Relaxed crystal structures

NaSbS2 (C2/c), relaxed in PBE:
{"group": "C2/c", "cell": {"a": 8.234, "b": 8.392, "c": 6.914, "beta": 123.78}, "sites": [["Na", "4e", 0, 0.1333, 0.25], ["Sb", "4e", 0, 0.5988, 0.25], ["S", "8f", 0.2227, 0.4073, 0.236]]}

Na3SbS4 (P-421c), relaxed in PBE:
{"group": "P-42_1c", "cell": {"a": 7.225, "c": 7.391}, "sites": [["Na", "4d", 0, 0.5, 0.4212], ["Na", "2a", 0, 0, 0], ["Sb", "2b", 0, 0, 0.5], ["S", "8e", 0.2918, 0.3295, 0.182]]}

Li3SbS3 (R3c), relaxed in PBE:
{"group": "R3c", "cell": {"a": 10.761, "c": 8.435}, "sites": [["Li", "18b", 0.2873, 0.3511, 0.268], ["Sb", "6a", 0, 0, -0.0162], ["S", "18b", 0.2383, 0.1167, 0.3537]]}

Na3SbS3 (R3c), relaxed in PBE:
{"group": "R3c", "cell": {"a": 11.399, "c": 9.215}, "sites": [["Na", "18b", 0.2163, 0.2977, 0.275], ["Sb", "6a", 0, 0, 0.0002], ["S", "18b", 0.2182, 0.0669, 0.3811]]}

K3SbS3 (R3c), relaxed in PBE:
{"group": "R3c", "cell": {"a": 12.646, "c": 9.579}, "sites": [["K", "18b", 0.2113, 0.2654, 0.29], ["Sb", "6a", 0, 0, 0.0615], ["S", "18b", 0.1943, 0.0394, 0.4569]]}

Cs3SbS3 (R3c), relaxed in PBE:
{"group": "R3c", "cell": {"a": 13.427, "c": 11.132}, "sites": [["Cs", "18b", 0.2081, 0.2515, 0.287], ["Sb", "6a", 0, 0, 0.061], ["S", "18b", 0.1816, 0.0316, 0.4748]]}

Tl3SbS3 (R3m), relaxed in PBE:
{"group": "R3m", "cell": {"a": 8.879, "c": 9.255}, "sites": [["Tl", "9b", 0.2009, 0.7991, 0.225], ["Sb", "3a", 0, 0, -0.0244], ["S", "9b", 0.1422, 0.8578, 0.8499]]}

K2LiSbS3 (Cc), relaxed in PBE:
{"group": "Cc", "cell": {"a": 9.196, "b": 12.386, "c": 8.694, "beta": 126.07}, "sites": [["Li", "4a", 0.1125, 0.2652, 0.325], ["K", "4a", 0.1205, 0.833, 0.2383], ["K", "4a", 0.3711, 0.9177, 0.7534], ["Sb", "4a", -0.2118, -0.0122, -0.2119], ["S", "4a", 0.555, 0.1211, 0.0091], ["S", "4a", 0.075, 0.0693, 0.3476], ["S", "4a", 0.7267, 0.8294, 0.1498]]}

K2NaSbS3 (Cc), relaxed in PBE:
{"group": "Cc", "cell": {"a": 9.19, "b": 12.554, "c": 9.213, "beta": 130.22}, "sites": [["Na", "4a", 0.1125, 0.2725, 0.325], ["K", "4a", 0.1009, 0.922, 0.1285], ["K", "4a", 0.3675, 0.8367, 0.6519], ["Sb", "4a", -0.3152, 0.0104, -0.4112], ["S", "4a", 0.7525, 0.1725, 0.2177], ["S", "4a", 0.3881, 0.0663, 0.5192], ["S", "4a", 0.9154, 0.8761, 0.3627]]}

K3SbS3 (P63), relaxed in PBE:
{"group": "P6_3", "cell": {"a": 9.234, "c": 6.664}, "sites": [["K", "6c", 0.3666, 0.2819, 0.25], ["Sb", "2b", "1/3", "2/3", 0.3739], ["S", "6c", 0.1055, 0.4094, 0.233]]}
